Relaxed structures from a DFT study of gaseous Sn(NCO)4; name: tetrakis(isocyanato)tin

They can include metastable forms and fragments. An ion may have rearranged or come apart. Learned potentials proposed many of the starting structures.

The neutral form of Sn(NCO)4 (4 C, 4 N, 4 O and 1 Sn atoms, singlet), relaxed in ωB97X-D3(BJ):
13
pbc="F F F"
Sn -0.036 0.052 -0.241
O -0.365 3.433 1.997
C -0.52 2.616 1.18
N -0.738 1.814 0.303
O -3.905 -1.129 -0.603
C -2.742 -1.129 -0.531
N -1.537 -1.209 -0.464
O 3.066 -0.067 -2.864
C 2.012 0.079 -2.388
N 0.893 0.253 -1.966
O 1.376 -2.483 2.602
C 1.269 -1.591 1.859
N 1.227 -0.639 1.115

The cation of Sn(NCO)4 (4 C, 4 N, 4 O and 1 Sn atoms, charge +1, doublet), relaxed in ωB97X-D3(BJ):
13
pbc="F F F"
Sn -0.064 -0.285 -0.092
O 0.051 3.851 1.624
C -0.198 2.817 1.168
N -0.506 1.734 0.683
O -3.581 -1.632 -1.461
C -2.7 -1.359 -0.77
N -1.812 -1.103 0.032
O 2.564 0.308 -3.072
C 1.608 0.319 -2.427
N 0.555 0.377 -1.808
O 1.497 -2.537 2.829
C 1.338 -1.705 2.048
N 1.248 -0.784 1.246

The anion of Sn(NCO)4 (4 C, 4 N, 4 O and 1 Sn atoms, charge -1, doublet), relaxed in ωB97X-D3(BJ):
13
pbc="F F F"
Sn -0.374 -0.215 -0.028
O 0.121 3.385 1.983
C -0.259 2.546 1.24
N -0.695 1.749 0.462
O -4.079 -2.002 -0.826
C -3.175 -1.231 -0.878
N -2.291 -0.428 -0.965
O 2.793 -0.285 -2.72
C 1.722 -0.157 -2.235
N 0.611 -0.011 -1.814
O 2.296 -1.89 2.731
C 1.865 -1.127 1.928
N 1.466 -0.335 1.122

The neutral form of Sn(NCO)3 (3 C, 3 N, 3 O and 1 Sn atoms, doublet), relaxed in ωB97X-D3(BJ):
10
pbc="F F F"
Sn 0.246 -0.352 0.07
O 3.202 1.599 -1.988
C 2.206 1.36 -1.432
N 1.154 1.177 -0.868
O -0.174 0.114 4.117
C -0.271 0.26 2.965
N -0.413 0.466 1.784
O -2.542 -2.42 -2.103
C -1.974 -1.566 -1.55
N -1.435 -0.638 -0.995

The cation of Sn(NCO)3 (3 C, 3 N, 3 O and 1 Sn atoms, charge +1, singlet), relaxed in ωB97X-D3(BJ):
10
pbc="F F F"
Sn 0.002 -0.001 -0.004
O 3.021 1.249 -2.231
C 2.31 1.103 -1.347
N 1.602 1.01 -0.343
O -0.353 1.263 3.724
C -0.551 0.717 2.738
N -0.846 0.089 1.719
O -2.671 -2.505 -1.481
C -1.759 -1.82 -1.39
N -0.755 -1.105 -1.385

The anion of Sn(NCO)3 (3 C, 3 N, 3 O and 1 Sn atoms, charge -1, singlet), relaxed in ωB97X-D3(BJ):
10
pbc="F F F"
Sn 0.567 -0.794 0.119
O 3.057 2.009 -1.935
C 2.15 1.486 -1.371
N 1.219 1 -0.811
O -0.454 0.223 4.134
C -0.351 0.223 2.949
N -0.271 0.26 1.762
O -2.682 -2.147 -2.288
C -1.963 -1.481 -1.615
N -1.273 -0.779 -0.945
